Relaxed surfaces of SrPtO3 (Pnma)

Miller indices refer to the conventional cell with roughly a = 5.3 Å, b = 5.4 Å, c = 9.2 Å. A slab's termination, or an adsorbate's site, needn't be the most stable one. Unless it was free, the lattice is the bulk crystal's, which may come from another functional.

A (310) slab (72 O, 24 Pt and 24 Sr atoms), relaxed in r2SCAN with the first 44 atoms held:
120
Lattice="9.0762 0 0 0 17.4483 0 0 0 25.929" pbc="T T F"
O 8.287 0.286 11.072
Sr 0.777 6.154 11.224
Sr 8.299 14.863 11.18
O 0.79 3.282 11.333
O 7.54 7.609 11.534
Pt 6.814 12.06 11.492
O 6.075 16.519 11.472
O 3.002 2.073 11.751
O 1.537 10.611 11.814
Pt 2.276 15.07 11.794
O 5.328 6.4 11.953
Sr 5.315 3.528 12.061
Sr 3.761 12.267 12.105
O 3.749 9.396 12.214
Pt 6.8 0.725 12.373
O 7.54 5.184 12.353
O 6.075 13.722 12.416
O 1.537 8.187 12.632
Pt 2.262 3.735 12.675
O 3.002 16.725 12.695
O 8.287 12.513 12.834
Sr 8.299 9.642 12.942
Sr 0.777 0.932 12.987
O 0.79 15.509 13.095
O 6.075 11.298 13.234
O 7.54 2.387 13.297
Pt 6.814 6.839 13.254
O 3.002 14.3 13.513
O 1.537 5.39 13.576
Pt 2.276 9.849 13.556
O 5.328 1.178 13.715
Sr 5.315 15.755 13.824
Sr 3.761 7.046 13.868
O 3.749 4.174 13.976
Pt 6.8 12.952 14.135
O 7.54 17.411 14.115
O 6.075 8.501 14.178
O 1.537 2.965 14.395
Pt 2.262 15.962 14.437
O 3.002 11.503 14.457
O 8.287 7.292 14.596
Sr 8.299 4.42 14.705
Sr 0.777 13.159 14.749
O 0.79 10.288 14.857
O 6.359 10.912 6.913
O 9.019 8.536 7.275
O 2.995 15.38 7.73
O 1.57 12.933 8.063
Sr 0.641 16.947 8.11
O 7.79 0.945 8.34
Pt 7.915 7.394 8.29
Pt 6.356 11.638 8.493
Sr 5.44 14.696 8.482
Pt 1.287 8.333 8.592
O 1.385 4.033 8.745
O 5.32 17.002 8.665
Sr 4.034 5.286 8.922
O 7.682 15.723 8.939
O 6.052 6.949 8.976
O 3.902 2.646 9.141
O 2.679 9.735 9.084
Pt 2.239 14.26 9.051
O 1.555 1.291 9.297
O 8.223 5.709 9.274
Sr 8.13 3.058 9.464
Sr 0.525 11.368 9.697
Pt 6.873 17.396 9.672
O 2.623 7.325 9.767
O 7.376 12.861 9.751
O 6.009 4.309 9.875
Pt 2.277 2.944 9.976
O 1.606 15.874 10.092
O 5.334 11.668 10.215
Sr 3.733 0.19 10.335
O 3.705 14.693 10.394
Sr 5.555 8.961 10.452
Pt 6.767 5.963 10.598
O 6.102 1.55 10.698
O 7.571 10.391 10.773
Pt 2.277 8.957 10.853
O 1.52 13.426 10.852
O 2.993 4.589 11.001
O 6.083 5.985 14.928
Pt 6.799 1.617 15.076
O 7.557 14.596 15.077
O 1.505 0.183 15.156
O 2.974 9.024 15.231
Pt 2.31 4.611 15.331
Sr 3.521 1.613 15.477
O 5.372 13.33 15.535
Sr 5.343 10.384 15.594
O 3.742 16.354 15.714
O 7.47 12.148 15.837
Pt 6.799 7.63 15.953
O 3.068 6.265 16.054
O 6.454 3.249 16.162
O 1.701 15.161 16.178
Sr 8.551 16.655 16.232
Pt 2.203 10.626 16.257
Sr 0.946 7.516 16.465
O 7.521 9.283 16.632
O 0.854 4.865 16.655
O 6.397 0.839 16.845
O 5.174 7.928 16.788
Pt 6.837 13.762 16.878
O 3.024 3.625 16.953
Sr 5.042 5.288 17.007
O 1.394 12.299 16.99
O 7.691 6.541 17.184
Pt 7.789 2.241 17.337
O 3.756 11.02 17.264
Sr 3.636 13.326 17.447
Pt 2.72 16.384 17.436
Pt 1.161 3.18 17.639
O 1.287 9.629 17.589
Sr 8.435 11.076 17.819
O 7.506 15.089 17.866
O 6.081 12.642 18.199
O 0.057 2.038 18.654
O 2.717 17.111 19.015
